Relaxed structures: P6/mmm Li3N(10-10) on I-42d CuAlS2(110)

6 cells of Li3N(10-10) on 2 of CuAlS2(110), with [0001] along [1-10]; the film is strained by −3.2% and −3.6% in the plane and +1.8% along its normal. The learned potential PET-MAD placed the film on the substrate, for up to three pairs of terminations. DFT then relaxed up to 6 Å on each side of the interface, with the rest of the substrate held and the rest of the film rigid, and the same atoms of each slab alone.

The interface (20 Al, 20 Cu, 144 Li, 48 N and 40 S atoms), relaxed in r2SCAN+rVV10:
272
Lattice="4.3384 6.0726 0 -8.5 6.0726 0 0 0 56" pbc="T T F"
S -7.418 5.329 6.508
S -0.998 5.329 6.508
S -3.199 2.352 6.88
S -5.279 8.424 6.88
Al -1.331 3.421 7.429
Cu -5.635 6.247 7.418
Cu 0.784 6.247 7.418
Al -3.411 9.493 7.429
Cu -1.886 5.835 8.528
Cu -3.966 11.908 8.528
S 0.036 2.184 8.689
Al 2.129 3.019 8.71
S -2.045 8.257 8.689
Al 0.048 9.092 8.71
S -4.165 5.283 8.781
S 2.254 5.283 8.781
Cu -1.04 3.022 10.535
Cu -3.121 9.095 10.535
S -7.402 5.323 10.605
S -0.983 5.323 10.605
Al -5.267 6.083 10.576
Al 1.153 6.083 10.576
S -5.289 8.342 10.575
S 1.13 8.342 10.575
Al 0 0 12.448
Cu -4.25 3.036 12.448
Cu 2.169 3.036 12.448
S -4.214 5.333 12.423
S 2.205 5.333 12.423
Al -2.081 6.073 12.448
S 0.008 2.257 12.473
S -2.073 8.33 12.473
S -3.173 2.297 14.338
Al -1.04 3.036 14.314
S -1.033 5.293 14.289
Cu -5.29 6.073 14.314
Cu 1.129 6.073 14.314
S -5.254 8.37 14.338
Al -3.121 9.109 14.314
S -3.114 11.366 14.289
Cu 0 0 16.18
S 0.036 2.297 16.155
Al -4.25 3.036 16.18
Al 2.169 3.036 16.18
S -4.242 5.293 16.204
S 2.177 5.293 16.204
Cu -2.081 6.073 16.18
S -2.045 8.37 16.155
Cu -1.04 3.036 18.045
Al -5.29 6.073 18.045
Al 1.129 6.073 18.045
S -5.283 8.33 18.021
S 1.136 8.33 18.021
Cu -3.121 9.109 18.045
S -7.423 5.333 18.07
S -1.004 5.333 18.07
S 2.265 5.27 19.817
S 0.057 2.25 19.887
S -4.197 5.347 19.882
Al -8.459 6.063 19.943
Al -2.069 6.109 19.877
S -2.121 8.364 19.939
Cu -6.26 9.04 20.025
Cu 0.056 9.101 19.958
S -3.057 2.214 21.743
S -0.967 5.303 21.667
Cu 1.213 5.993 21.673
Al -0.926 3.022 21.755
Al -3.306 9.132 21.769
S -3.138 11.369 21.803
Cu -5.248 5.944 21.893
S -5.353 8.286 22.004
Al -4.658 3.531 22.55
Cu -2.469 6.311 22.97
S -2.016 8.463 23.524
S 2.113 5.284 23.595
S -0.022 2.398 23.657
S -4.186 5.242 23.868
Al 2.199 3.082 24.064
Li -0.065 4.732 24.511
Li 2.238 7.522 24.669
Cu 3.836 5.627 24.861
Li -4.312 7.444 25.19
Li -2.138 10.691 25.365
Li -4.105 3.012 25.545
Li -2.064 5.851 25.568
N -5.879 8.649 25.735
Li -7.211 7.241 25.899
Li -1.471 3.331 26.356
N -0.49 4.93 26.38
Li 0.523 6.5 26.389
N 1.664 7.975 26.435
Li -4.543 9.921 26.394
N -3.76 11.711 26.439
Li 1.2 3.924 26.504
Li -2.102 8.306 26.569
Li -4.285 5.26 26.727
N -3.256 6.831 26.669
N -1.067 9.845 26.73
Li 3.12 6.766 26.991
Li -4.833 7.679 27.378
Li -6.755 4.851 27.574
Li 0.365 8.872 27.641
Li -1.797 5.827 27.658
Li -0.209 4.665 28.449
Li -3.249 6.959 28.624
Li 1.869 7.814 28.552
Li -3.982 11.953 28.553
Li -6.264 8.89 28.66
Li -1.141 9.777 28.678
N -4.768 7.891 29.541
Li -0.115 2.291 29.649
Li -2.916 4.314 29.648
Li 2.075 5.323 29.629
Li -5.769 6.318 29.644
Li -3.666 9.41 29.59
N 0.996 3.795 29.712
N -1.846 5.847 29.673
N 3.168 6.832 29.652
Li -0.693 7.307 29.674
N 0.351 8.852 29.685
N -2.533 10.892 29.66
Li -0.433 4.819 30.673
Li -3.266 6.843 30.673
Li 1.736 7.855 30.673
Li -6.1 8.867 30.673
Li -1.097 9.88 30.673
Li -3.931 11.904 30.673
Li 0.984 3.807 31.781
Li -1.85 5.831 31.781
Li 3.153 6.843 31.781
Li -4.683 7.855 31.781
Li 0.319 8.867 31.781
Li -2.514 10.892 31.781
Li -1.516 3.297 32.816
N -0.434 4.815 32.816
Li -4.349 5.321 32.816
Li 0.653 6.333 32.816
N -3.267 6.84 32.816
Li -7.182 7.345 32.816
N 1.735 7.852 32.816
Li -2.18 8.357 32.816
N -6.101 8.864 32.816
N -1.098 9.876 32.816
Li -5.013 10.382 32.816
N -3.931 11.9 32.816
Li 0.984 3.807 33.855
Li -1.85 5.831 33.855
Li 3.153 6.843 33.855
Li -4.683 7.855 33.855
Li 0.319 8.867 33.855
Li -2.514 10.892 33.855
Li -0.433 4.819 34.963
Li -3.266 6.843 34.963
Li 1.736 7.855 34.963
Li -6.1 8.867 34.963
Li -1.097 9.88 34.963
Li -3.931 11.904 34.963
Li -0.099 2.285 35.998
N 0.983 3.803 35.998
Li -2.932 4.309 35.998
Li 2.07 5.321 35.998
N -1.85 5.827 35.998
Li -5.766 6.333 35.998
N 3.152 6.84 35.998
Li -0.763 7.345 35.998
N -4.684 7.852 35.998
N 0.319 8.864 35.998
Li -3.597 9.37 35.998
N -2.515 10.888 35.998
Li -0.433 4.819 37.036
Li -3.266 6.843 37.036
Li 1.736 7.855 37.036
Li -6.1 8.867 37.036
Li -1.097 9.88 37.036
Li -3.931 11.904 37.036
Li 0.984 3.807 38.144
Li -1.85 5.831 38.144
Li 3.153 6.843 38.144
Li -4.683 7.855 38.144
Li 0.319 8.867 38.144
Li -2.514 10.892 38.144
Li -1.516 3.297 39.179
N -0.434 4.815 39.18
Li -4.349 5.321 39.179
Li 0.653 6.333 39.179
N -3.267 6.84 39.18
Li -7.182 7.345 39.179
N 1.735 7.852 39.18
Li -2.18 8.357 39.179
N -6.101 8.864 39.18
N -1.098 9.876 39.18
Li -5.013 10.382 39.179
N -3.931 11.9 39.18
Li 0.984 3.807 40.218
Li -1.85 5.831 40.218
Li 3.153 6.843 40.218
Li -4.683 7.855 40.218
Li 0.319 8.867 40.218
Li -2.514 10.892 40.218
Li -0.433 4.819 41.326
Li -3.266 6.843 41.326
Li 1.736 7.855 41.326
Li -6.1 8.867 41.326
Li -1.097 9.88 41.326
Li -3.931 11.904 41.326
Li -0.099 2.285 42.361
N 0.983 3.803 42.361
Li -2.932 4.309 42.361
Li 2.07 5.321 42.361
N -1.85 5.827 42.361
Li -5.766 6.333 42.361
N 3.152 6.84 42.361
Li -0.763 7.345 42.361
N -4.684 7.852 42.361
N 0.319 8.864 42.361
Li -3.597 9.37 42.361
N -2.515 10.888 42.361
Li -0.433 4.819 43.4
Li -3.266 6.843 43.4
Li 1.736 7.855 43.4
Li -6.1 8.867 43.4
Li -1.097 9.88 43.4
Li -3.931 11.904 43.4
Li 0.984 3.807 44.508
Li -1.85 5.831 44.508
Li 3.153 6.843 44.508
Li -4.683 7.855 44.508
Li 0.319 8.867 44.508
Li -2.514 10.892 44.508
Li -1.513 3.299 45.522
N -0.432 4.818 45.52
Li -4.346 5.324 45.522
Li 0.656 6.336 45.522
N -3.265 6.842 45.52
Li -7.18 7.348 45.522
N 1.737 7.854 45.52
Li -2.177 8.36 45.522
N -6.099 8.867 45.52
N -1.096 9.879 45.52
Li -5.01 10.384 45.522
N -3.93 11.903 45.52
Li 0.984 3.807 46.557
Li -1.85 5.831 46.557
Li 3.153 6.843 46.557
Li -4.683 7.855 46.557
Li 0.32 8.867 46.557
Li -2.514 10.891 46.557
Li -0.429 4.821 47.638
Li -3.263 6.846 47.638
Li 1.74 7.858 47.638
Li -6.096 8.87 47.638
Li -1.093 9.882 47.638
Li -3.927 11.906 47.638
Li -0.092 2.289 48.706
N 0.988 3.809 48.654
Li -2.925 4.314 48.706
Li 2.077 5.326 48.706
N -1.845 5.833 48.654
Li -5.759 6.338 48.706
N 3.157 6.845 48.654
Li -0.756 7.35 48.706
N -4.679 7.857 48.654
N 0.324 8.87 48.654
Li -3.59 9.374 48.706
N -2.509 10.894 48.654
Li -0.429 4.819 49.727
Li -3.262 6.843 49.727
Li 1.74 7.855 49.727
Li -6.096 8.867 49.727
Li -1.093 9.879 49.727
Li -3.927 11.903 49.727

The strained slab of P6/mmm Li3N(10-10) alone (144 Li and 48 N atoms), relaxed in r2SCAN+rVV10:
192
Lattice="4.3384 6.0726 0 -8.5 6.0726 0 0 0 38.4" pbc="T T F"
Li 0.983 3.836 7.066
Li -1.853 5.863 7.071
Li 3.145 6.871 7.068
Li -4.687 7.884 7.064
Li 0.313 8.891 7.069
Li -2.523 10.915 7.068
Li -1.519 3.333 8.078
N -0.435 4.851 8.139
Li -4.349 5.351 8.079
Li 0.656 6.365 8.095
N -3.268 6.873 8.135
Li -7.185 7.377 8.085
N 1.735 7.889 8.136
Li -2.182 8.39 8.085
N -6.103 8.897 8.135
N -1.101 9.91 8.136
Li -5.018 10.415 8.088
N -3.936 11.934 8.139
Li 0.978 3.836 9.153
Li -1.848 5.869 9.158
Li 3.155 6.886 9.156
Li -4.685 7.891 9.153
Li 0.321 8.912 9.157
Li -2.508 10.94 9.157
Li -0.455 4.823 10.233
Li -3.296 6.842 10.231
Li 1.717 7.87 10.231
Li -6.12 8.877 10.232
Li -1.13 9.876 10.232
Li -3.965 11.899 10.232
Li -0.113 2.293 11.267
N 0.964 3.816 11.27
Li -2.954 4.323 11.269
Li 2.047 5.336 11.269
N -1.869 5.841 11.269
Li -5.787 6.344 11.268
N 3.132 6.854 11.268
Li -0.781 7.358 11.266
N -4.703 7.863 11.269
N 0.301 8.878 11.269
Li -3.612 9.378 11.267
N -2.535 10.9 11.269
Li -0.455 4.829 12.282
Li -3.288 6.853 12.282
Li 1.714 7.865 12.282
Li -6.121 8.877 12.282
Li -1.119 9.889 12.282
Li -3.952 11.914 12.282
Li 0.962 3.817 13.39
Li -1.871 5.841 13.39
Li 3.131 6.853 13.39
Li -4.705 7.865 13.39
Li 0.298 8.877 13.39
Li -2.536 10.902 13.39
Li -1.537 3.307 14.425
N -0.455 4.825 14.426
Li -4.371 5.331 14.425
Li 0.632 6.343 14.425
N -3.289 6.849 14.426
Li -7.204 7.355 14.425
N 1.714 7.862 14.426
Li -2.201 8.367 14.425
N -6.122 8.874 14.426
N -1.12 9.886 14.426
Li -5.035 10.392 14.425
N -3.953 11.91 14.426
Li 0.962 3.817 15.464
Li -1.871 5.841 15.464
Li 3.131 6.853 15.464
Li -4.705 7.865 15.464
Li 0.298 8.877 15.464
Li -2.536 10.902 15.464
Li -0.455 4.829 16.572
Li -3.288 6.853 16.572
Li 1.714 7.865 16.572
Li -6.121 8.877 16.572
Li -1.119 9.889 16.572
Li -3.952 11.914 16.572
Li -0.121 2.295 17.607
N 0.961 3.813 17.607
Li -2.954 4.319 17.607
Li 2.049 5.331 17.607
N -1.872 5.837 17.607
Li -5.787 6.343 17.607
N 3.131 6.849 17.607
Li -0.785 7.355 17.607
N -4.705 7.862 17.607
N 0.297 8.874 17.607
Li -3.618 9.38 17.607
N -2.536 10.898 17.607
Li -0.455 4.829 18.646
Li -3.288 6.853 18.646
Li 1.714 7.865 18.646
Li -6.121 8.877 18.646
Li -1.119 9.889 18.646
Li -3.952 11.914 18.646
Li 0.962 3.817 19.754
Li -1.871 5.841 19.754
Li 3.131 6.853 19.754
Li -4.705 7.865 19.754
Li 0.298 8.877 19.754
Li -2.536 10.902 19.754
Li -1.537 3.307 20.789
N -0.455 4.825 20.789
Li -4.371 5.331 20.789
Li 0.632 6.343 20.789
N -3.289 6.849 20.789
Li -7.204 7.355 20.789
N 1.714 7.862 20.789
Li -2.201 8.367 20.789
N -6.122 8.874 20.789
N -1.12 9.886 20.789
Li -5.035 10.392 20.789
N -3.953 11.91 20.789
Li 0.962 3.817 21.828
Li -1.871 5.841 21.828
Li 3.131 6.853 21.828
Li -4.705 7.865 21.828
Li 0.298 8.877 21.828
Li -2.536 10.902 21.828
Li -0.455 4.829 22.935
Li -3.288 6.853 22.935
Li 1.714 7.865 22.935
Li -6.121 8.877 22.935
Li -1.119 9.889 22.935
Li -3.952 11.914 22.935
Li -0.121 2.295 23.97
N 0.961 3.813 23.971
Li -2.954 4.319 23.97
Li 2.049 5.331 23.97
N -1.872 5.837 23.971
Li -5.787 6.343 23.97
N 3.131 6.849 23.971
Li -0.785 7.355 23.97
N -4.705 7.862 23.971
N 0.297 8.874 23.971
Li -3.618 9.38 23.97
N -2.536 10.898 23.971
Li -0.455 4.829 25.009
Li -3.288 6.853 25.009
Li 1.714 7.865 25.009
Li -6.121 8.877 25.009
Li -1.119 9.889 25.009
Li -3.952 11.914 25.009
Li 0.962 3.817 26.117
Li -1.871 5.841 26.117
Li 3.131 6.853 26.117
Li -4.705 7.865 26.117
Li 0.298 8.877 26.117
Li -2.536 10.902 26.117
Li -1.535 3.309 27.132
N -0.454 4.828 27.129
Li -4.368 5.334 27.132
Li 0.635 6.346 27.132
N -3.287 6.852 27.129
Li -7.201 7.358 27.132
N 1.716 7.864 27.129
Li -2.199 8.37 27.132
N -6.12 8.877 27.129
N -1.118 9.889 27.129
Li -5.032 10.394 27.132
N -3.951 11.913 27.129
Li 0.962 3.817 28.166
Li -1.871 5.841 28.166
Li 3.131 6.853 28.166
Li -4.704 7.865 28.166
Li 0.298 8.877 28.166
Li -2.535 10.901 28.166
Li -0.451 4.831 29.248
Li -3.284 6.856 29.248
Li 1.718 7.868 29.248
Li -6.118 8.88 29.248
Li -1.115 9.892 29.248
Li -3.948 11.916 29.248
Li -0.114 2.299 30.315
N 0.967 3.819 30.264
Li -2.947 4.324 30.315
Li 2.055 5.336 30.315
N -1.867 5.843 30.264
Li -5.78 6.348 30.315
N 3.136 6.855 30.264
Li -0.778 7.36 30.315
N -4.7 7.867 30.264
N 0.302 8.88 30.264
Li -3.611 9.384 30.315
N -2.531 10.904 30.264
Li -0.451 4.829 31.336
Li -3.284 6.853 31.336
Li 1.719 7.865 31.336
Li -6.117 8.877 31.336
Li -1.115 9.889 31.336
Li -3.948 11.913 31.336
